Relaxed point defects in Ge2As2Se5 (P-3m1)

Each is one defect in a periodic cell, named by the atoms that it adds and removes. Nearby atoms may have rearranged, and its site needn't be the most stable one. Unless it was free, the lattice is the bulk crystal's, which may come from another functional.

One interstitial C atom (As14CGe14Se35, charge +1, atomic moments summing to 0.7 μB), loosely relaxed in r2SCAN+rVV10:
64
Lattice="7.6965 6.6653 0 -1.9241 9.998 0 0 0 15.8355" pbc="T T T"
Ge -0.134 8.805 1.468
Ge -0.076 2.262 1.616
Ge 1.917 12.134 1.593
Ge 5.734 5.408 1.72
Ge 3.809 8.926 1.672
Ge 1.879 5.435 1.761
Ge 5.729 12.145 1.796
Se -0.024 11.073 3.104
Se -0.029 4.466 3.199
Se 1.946 7.666 3.188
Se 3.8 11.1 3.192
Se 5.787 14.478 3.177
Se 3.854 4.462 3.271
Se 5.808 7.856 3.268
As 2.088 2.814 4.872
As 3.589 6.617 4.91
As 5.686 9.766 5.045
As 1.756 9.955 5.023
As 7.62 6.609 5.076
As 0.066 6.578 5.247
As 4.121 13.413 5.386
C 1.415 11.718 5.72
Se -0.194 2.082 6.425
Se 3.697 8.999 6.388
Se 1.982 5.606 6.454
Se 5.941 5.575 6.497
Se 0.045 8.862 6.473
Se 5.971 12.298 6.626
Se 2.452 12.532 6.991
Se 0.013 4.484 9.291
Se 5.613 7.867 9.346
Se -0.041 11.204 9.324
Se 5.882 14.501 9.332
Se 3.917 4.606 9.405
Se 1.911 7.832 9.359
Se 3.869 11.134 9.403
As 1.76 3.25 10.742
As -0.005 6.636 10.651
As 5.635 9.882 10.741
As 3.895 6.638 10.778
As -1.861 9.841 10.824
As 1.863 9.941 10.767
As 3.726 13.292 10.84
Se 0.064 2.283 12.491
Se 5.804 5.627 12.526
Se -0.012 8.962 12.453
Se 3.852 9.001 12.518
Se 1.977 12.291 12.494
Se 1.93 5.61 12.602
Se 5.781 12.298 12.583
Ge -0.03 4.403 14.08
Ge -0.076 11.103 14.139
Ge 3.823 11.115 14.079
Ge 5.715 14.353 14.142
Ge 3.794 4.442 14.186
Ge 1.89 7.641 14.179
Ge 5.638 7.761 14.201
Se 3.841 6.712 15.726
Se 0.022 0.093 15.774
Se 1.944 3.384 15.772
Se 0.011 6.71 15.771
Se 5.777 10.048 15.802
Se 1.939 10.075 15.824
Se 3.856 13.437 15.79

One interstitial Fe atom (As14FeGe14Se35, charge +2, atomic moments summing to 3.7 μB), relaxed in r2SCAN+rVV10:
64
Lattice="7.6965 6.6653 0 -1.9241 9.998 0 0 0 15.8355" pbc="T T T"
Se 0.007 0.1 0.011
Se 1.943 3.429 0.01
Ge -0.013 8.782 1.65
Ge 0.016 2.176 1.66
Ge 1.892 5.406 1.725
Ge 5.842 5.459 1.672
Ge 3.849 8.794 1.681
Ge 5.792 12.106 1.728
Ge 1.898 12.164 1.674
Se 5.797 14.493 3.227
Se 0.022 4.463 3.305
Se 3.838 4.457 3.339
Se 1.96 7.802 3.29
Se 5.773 7.812 3.281
Se 0.066 11.2 3.251
Se 3.892 11.164 3.299
As 2.128 3.193 4.986
As 1.875 9.812 5.011
As 5.761 16.544 5.019
As -0.013 6.447 5.105
As 3.751 6.595 5.062
As 5.732 9.734 5.098
As 3.928 13.064 5.055
Se 0.058 8.907 6.438
Se 3.789 8.884 6.449
Se 2.027 12.223 6.443
Se -0.008 2.155 6.483
Se 1.957 5.586 6.475
Se 5.92 5.643 6.493
Se 5.843 12.185 6.509
Fe 7.274 6.962 8.258
Se 5.4 8.086 9.215
Se 3.869 4.522 9.276
Se -0.111 11.187 9.312
Se 3.84 11.258 9.33
Se 5.807 14.689 9.265
Se 0.004 4.54 9.354
Se 1.926 7.757 9.411
As 3.829 6.502 10.728
As 5.697 10.069 10.716
As 3.681 13.283 10.702
As 1.721 3.232 10.794
As -1.766 9.893 10.787
As 0.139 6.534 10.872
As 2.004 9.757 10.915
Se -0.002 2.347 12.492
Se 1.93 5.633 12.496
Se 3.875 8.983 12.492
Se 1.954 12.317 12.499
Se 5.787 5.643 12.601
Se 0.1 8.968 12.553
Se 5.787 12.309 12.568
Ge -0.058 4.384 14.138
Ge 3.925 4.366 14.142
Ge 3.859 11.068 14.135
Ge 5.744 14.352 14.141
Ge 5.732 7.655 14.224
Ge 0.015 11.088 14.183
Ge 1.905 7.741 14.269
Se 0.048 6.782 15.83
Se 3.876 6.779 15.818
Se 1.932 10.116 15.787
Se 5.797 10.117 15.815
Se 3.904 13.454 15.786

One interstitial Fe atom (As14FeGe14Se35, charge +4, atomic moments summing to 3.7 μB), relaxed in r2SCAN+rVV10:
64
Lattice="7.6965 6.6653 0 -1.9241 9.998 0 0 0 15.8355" pbc="T T T"
Se 3.856 6.583 0.049
Se 1.871 3.236 0.078
Se -0.047 6.659 0.088
Se 1.933 9.905 0.078
Se 5.768 9.97 0.051
Se 3.837 13.311 0.076
Ge -0.046 2.527 1.526
Ge 5.506 5.358 1.536
Ge 0.264 8.733 1.559
Ge 3.915 8.82 1.749
Ge 1.841 12.144 1.742
Ge 5.815 12.318 1.711
Ge 1.932 5.551 1.792
Fe 7.645 6.719 2.158
Se 0.01 4.322 3.276
Se 3.883 4.423 3.265
Se 1.894 7.747 3.283
Se 5.74 7.716 3.438
Se 5.785 14.371 3.435
Se 3.832 11.006 3.454
Se 0.018 11.09 3.465
As 5.732 9.915 5.048
As 1.996 10.034 5.103
As 3.95 13.316 5.116
As 1.911 3.194 5.226
As -0.022 6.698 5.221
As 3.846 6.58 5.265
As -1.88 9.935 5.405
Se 3.924 8.825 6.532
Se 5.778 12.211 6.537
Se 0.094 2.149 6.643
Se 1.944 5.528 6.647
Se 5.749 5.491 6.643
Se 1.965 12.127 6.551
Se -0.004 8.754 6.651
Se 3.778 4.444 9.321
Se -0.065 4.461 9.307
Se 1.904 7.806 9.324
Se 5.733 7.771 9.301
Se -0.045 11.105 9.314
Se 5.757 14.481 9.345
Se 3.812 11.126 9.365
As -0.004 0.085 10.609
As 1.853 3.415 10.637
As 3.839 6.661 10.645
As 0.018 6.83 10.67
As 5.764 10.09 10.693
As 1.949 10.078 10.788
As 3.835 13.382 10.785
Se 1.924 5.54 12.529
Se 3.793 8.925 12.515
Se 1.957 12.228 12.476
Se 5.751 12.163 12.488
Se 0.006 2.218 12.599
Se 5.73 5.53 12.576
Se -0.009 8.852 12.552
Ge 3.841 11.15 13.903
Ge 0.033 4.412 14.025
Ge 3.867 4.547 14.035
Ge 1.888 7.85 14.006
Ge 5.768 7.853 14.172
Ge 0.028 11.146 14.154
Ge 5.728 14.398 14.185
Se 5.771 16.645 15.62

One interstitial Fe atom (As14FeGe14Se35, atomic moments summing to 2 μB), loosely relaxed in r2SCAN+rVV10:
64
Lattice="7.6965 6.6653 0 -1.9241 9.998 0 0 0 15.8355" pbc="T T T"
Ge 0.043 2.099 1.634
Ge 2.02 5.544 1.619
Ge 0.172 8.865 1.602
Ge 2.004 12.114 1.624
Ge 5.759 5.504 1.709
Ge 3.977 8.841 1.716
Ge 5.825 12.176 1.769
Se 3.882 4.482 3.223
Se 1.946 7.774 3.232
Se 0.035 11.104 3.177
Se 3.847 11.107 3.195
Se 0.01 4.45 3.329
Se 5.82 7.783 3.255
Se 5.755 14.413 3.276
As 0.193 6.345 4.968
As 3.955 6.392 4.991
As 2.093 9.872 5.043
As 4.173 13.43 4.963
As 5.759 9.902 5.13
As 2.077 2.989 5.209
As -1.519 10.132 5.251
Se 1.999 5.44 6.411
Se 5.808 5.497 6.412
Se 3.84 8.891 6.43
Se 5.824 12.261 6.392
Se 0.154 8.99 6.543
Se 1.907 12.094 6.575
Fe 1.415 1.462 6.938
Se 7.089 9.173 7.074
Se 3.753 4.502 9.338
Se -0.159 11.23 9.331
Se -0.039 4.623 9.392
Se 5.618 7.695 9.411
Se 1.875 7.819 9.387
Se 3.805 11.118 9.397
Se 5.728 14.496 9.373
As 1.896 3.422 10.663
As 3.855 6.576 10.819
As 0.069 6.711 10.791
As 5.727 9.954 10.831
As 3.842 13.251 10.845
As 5.662 16.555 10.788
As 2.006 9.94 10.854
Se 5.732 5.562 12.501
Se 3.82 8.965 12.481
Se 5.706 12.237 12.518
Se 1.901 12.283 12.503
Se -0.077 2.262 12.565
Se 1.834 5.597 12.587
Se -0.031 8.972 12.571
Ge -0.01 11.1 14.141
Ge 3.865 11.149 14.107
Ge 0.027 4.387 14.154
Ge 3.836 4.416 14.192
Ge 1.871 7.706 14.168
Ge 5.832 7.821 14.2
Ge 5.783 14.418 14.174
Se -0.006 0.079 15.772
Se 1.909 3.393 15.79
Se -0.038 6.733 15.791
Se 3.79 6.674 15.823
Se 1.859 10.04 15.83
Se 5.715 10.018 15.771
Se 3.827 13.387 15.788

One interstitial Fe atom (As14FeGe14Se35, charge -2), relaxed in r2SCAN+rVV10:
64
Lattice="7.6965 6.6653 0 -1.9241 9.998 0 0 0 15.8355" pbc="T T T"
Ge 5.829 5.638 1.64
Ge 1.959 12.213 1.647
Ge 5.83 12.348 1.581
Ge -0.089 2.277 1.699
Ge 1.954 5.57 1.677
Ge 0.001 8.792 1.698
Ge 3.88 8.863 1.754
Se -0.062 11.049 2.934
Se 5.752 14.414 3.134
Se 5.732 7.737 3.187
Se 0.024 4.345 3.255
Se 3.799 4.278 3.276
Se 1.86 7.674 3.286
Se 3.789 11.037 3.286
As 1.947 3.547 4.847
As 2.108 10.142 4.967
As 0.089 0.128 5.193
As 0.159 6.897 5.227
Fe 0.144 11.341 5.191
As 5.841 9.972 5.269
As 3.753 13.315 5.279
As 3.905 6.669 5.41
Se 0.092 2.105 6.629
Se -0.125 9.01 6.58
Se 2.05 11.962 6.604
Se 5.714 12.085 6.572
Se 5.492 5.287 6.736
Se 1.86 6.011 6.721
Se 4.212 8.713 6.68
Se -0.063 4.421 9.332
Se 3.683 4.4 9.374
Se 5.752 7.658 9.378
Se 1.923 7.852 9.416
Se -0.053 11.077 9.384
Se 3.813 11.05 9.369
Se 5.701 14.414 9.356
As 5.847 10.181 10.727
As 0.037 0.096 10.761
As 1.978 3.422 10.834
As 3.913 6.754 10.764
As 1.991 10.042 10.797
As 3.94 13.42 10.787
As 0.034 6.779 10.85
Se 5.764 12.203 12.421
Se -0.068 2.144 12.538
Se 1.86 5.505 12.524
Se 5.759 5.468 12.529
Se -0.019 8.809 12.493
Se 3.811 8.828 12.514
Se 1.862 12.224 12.527
Ge 0.03 4.422 14.148
Ge 5.792 7.813 14.143
Ge 1.995 7.856 14.097
Ge 0.057 11.201 14.097
Ge 3.861 4.489 14.166
Ge 3.812 11.108 14.249
Ge 5.771 14.494 14.153
Se 1.869 3.24 15.748
Se 5.636 9.902 15.749
Se 1.899 9.962 15.715
Se 3.845 13.257 15.742
Se -0.045 6.5 15.809
Se 3.767 6.59 15.777
Se 5.696 16.547 15.79

One interstitial Fe atom (As14FeGe14Se35, charge -1, atomic moments summing to 1.1 μB), relaxed in r2SCAN+rVV10:
64
Lattice="7.6965 6.6653 0 -1.9241 9.998 0 0 0 15.8355" pbc="T T T"
Ge 0.054 2.12 1.638
Ge 2.012 5.544 1.635
Ge 0.165 8.876 1.61
Ge 2.011 12.112 1.639
Ge 5.758 5.519 1.72
Ge 3.995 8.843 1.73
Ge 5.825 12.182 1.784
Se 0.046 11.091 3.13
Se 3.895 4.476 3.205
Se 1.942 7.767 3.222
Se 3.856 11.099 3.179
Se 0.013 4.437 3.32
Se 5.827 7.777 3.257
Se 5.757 14.403 3.276
As 0.202 6.382 4.964
As 3.944 6.359 5.009
As 4.166 13.441 4.97
As 2.094 9.88 5.102
As 2.051 2.945 5.235
As 5.781 9.911 5.187
As -1.471 10.21 5.339
Se 1.978 5.44 6.41
Se 5.732 5.447 6.443
Se 3.859 8.881 6.443
Se 5.834 12.28 6.397
Se 0.204 8.944 6.542
Se 1.927 12.062 6.591
Fe 1.376 1.519 6.906
Se 7.071 9.148 7.152
Se 3.74 4.488 9.339
Se -0.19 11.229 9.296
Se -0.034 4.638 9.395
Se 5.6 7.675 9.418
Se 1.883 7.805 9.383
Se 3.807 11.121 9.383
Se 5.731 14.506 9.358
As 1.876 3.415 10.668
As 3.857 6.566 10.831
As 7.61 6.603 10.764
As 0.067 6.725 10.792
As 2.017 9.949 10.83
As 5.718 9.969 10.845
As 3.845 13.278 10.834
Se -0.087 2.26 12.544
Se 5.726 5.553 12.493
Se 3.816 8.96 12.459
Se 5.704 12.231 12.5
Se 1.906 12.271 12.477
Se 1.822 5.585 12.581
Se -0.019 8.972 12.551
Ge -0.008 11.107 14.138
Ge 3.86 11.163 14.11
Ge 0.029 4.401 14.164
Ge 3.852 4.428 14.183
Ge 1.867 7.707 14.169
Ge 5.821 7.824 14.196
Ge 5.785 14.435 14.175
Se -0.001 0.074 15.753
Se 1.9 3.384 15.777
Se -0.031 6.72 15.762
Se 3.794 6.659 15.803
Se 1.854 10.036 15.814
Se 5.706 10.002 15.757
Se 3.843 13.383 15.76

One interstitial Fe atom (As14FeGe14Se35, charge +1, atomic moments summing to 2.9 μB), relaxed in r2SCAN+rVV10:
64
Lattice="7.6965 6.6653 0 -1.9241 9.998 0 0 0 15.8355" pbc="T T T"
Se 0.015 0.089 0.016
Se 1.938 3.422 0.029
Se 0.04 6.766 0.02
Se 5.782 10.111 0.013
Ge 3.865 8.792 1.647
Ge 0.022 2.181 1.655
Ge 1.898 5.414 1.715
Ge 5.825 5.476 1.68
Ge -0.002 8.764 1.655
Ge 5.796 12.116 1.719
Ge 1.892 12.159 1.672
Se 5.793 14.498 3.242
Se 0.029 4.477 3.3
Se 3.843 4.454 3.344
Se 1.959 7.809 3.299
Se 5.782 7.812 3.287
Se 0.061 11.204 3.259
Se 3.896 11.167 3.297
As 2.122 3.178 4.983
As 1.864 9.813 4.995
As 3.923 13.048 5.018
As 5.741 16.542 5.005
As 0.014 6.471 5.087
As 3.786 6.596 5.056
As 5.749 9.745 5.108
Se 0.044 8.92 6.435
Se 3.791 8.892 6.427
Se 2.016 12.224 6.427
Se -0.024 2.16 6.503
Se 1.964 5.599 6.462
Se 5.909 5.65 6.497
Se 5.85 12.176 6.472
Fe 7.216 6.975 8.255
Se 5.373 8.078 9.211
Se 5.82 14.592 9.236
Se 3.908 4.547 9.306
Se -0.103 11.188 9.281
Se 0.002 4.527 9.387
Se 3.855 11.267 9.351
Se 1.912 7.762 9.465
As -1.836 9.892 10.609
As 3.868 6.554 10.722
As 5.672 10.081 10.701
As 3.76 13.326 10.696
As 1.736 3.194 10.812
As 0.123 6.523 10.904
As 1.973 9.772 10.975
Se 0.02 2.324 12.486
Se 1.905 5.625 12.542
Se 3.862 8.98 12.52
Se 1.958 12.316 12.519
Se 5.789 5.641 12.629
Se 0.103 8.966 12.575
Se 5.779 12.298 12.594
Ge -0.036 4.375 14.101
Ge 3.934 4.379 14.12
Ge 0.026 11.093 14.148
Ge 5.746 14.347 14.139
Ge 5.745 7.648 14.247
Ge 1.876 7.743 14.216
Ge 3.851 11.074 14.157
Se 3.896 6.774 15.827
Se 1.933 10.104 15.816
Se 3.901 13.46 15.795

One interstitial Fe atom (As14FeGe14Se35, charge +3, atomic moments summing to 1.1 μB), loosely relaxed in r2SCAN+rVV10:
64
Lattice="7.6965 6.6653 0 -1.9241 9.998 0 0 0 15.8355" pbc="T T T"
Se 3.807 13.207 0.03
Se 1.896 3.243 0.065
Se -0.096 6.786 0.128
Se 1.906 9.897 0.052
Se 5.872 9.852 0.147
Ge 0.258 8.828 1.531
Ge 0.108 2.424 1.563
Ge 5.526 5.472 1.63
Ge 5.767 12.487 1.632
Ge 1.972 5.556 1.728
Ge 4.035 8.829 1.743
Ge 1.944 12.177 1.718
Fe -1.615 10.132 2.153
Se 1.785 7.763 3.239
Se 5.731 14.532 3.211
Se -0.003 4.25 3.297
Se 3.757 4.361 3.318
Se 5.826 7.609 3.262
Se 3.808 10.98 3.455
Se 0.022 11.089 3.607
As 1.786 3.362 4.924
As 0.001 6.851 5.097
As 2.078 10.075 5.087
As 5.757 9.882 5.206
As 3.86 13.219 5.242
As 3.866 6.589 5.297
As -1.885 10.004 5.419
Se 1.87 5.642 6.485
Se 2.059 12.119 6.519
Se 5.775 12.099 6.529
Se 0.026 2.176 6.621
Se 3.931 8.781 6.59
Se 5.642 5.443 6.667
Se -0.082 8.778 6.656
Se 3.736 4.389 9.313
Se -0.056 4.474 9.297
Se 5.706 7.748 9.287
Se 1.884 7.802 9.322
Se -0.073 11.104 9.286
Se 3.834 11.119 9.347
Se 5.7 14.478 9.338
As 0.024 0.08 10.572
As 1.889 3.431 10.642
As 3.902 6.787 10.664
As 0.078 6.873 10.702
As 5.805 10.175 10.696
As 2.04 10.12 10.794
As 3.807 13.458 10.786
Se 1.892 5.515 12.516
Se 5.72 5.502 12.526
Se -0.042 8.86 12.518
Se 3.773 8.86 12.466
Se 1.946 12.181 12.536
Se 5.734 12.158 12.49
Se -0.037 2.241 12.649
Ge 0.074 4.427 13.978
Ge 3.89 4.589 14.034
Ge 1.914 7.859 13.981
Ge 3.87 11.2 13.957
Ge 5.784 14.473 14.115
Ge 5.807 7.899 14.236
Ge 0.004 11.137 14.192
Se 7.584 6.582 15.652
Se 3.764 6.578 15.834
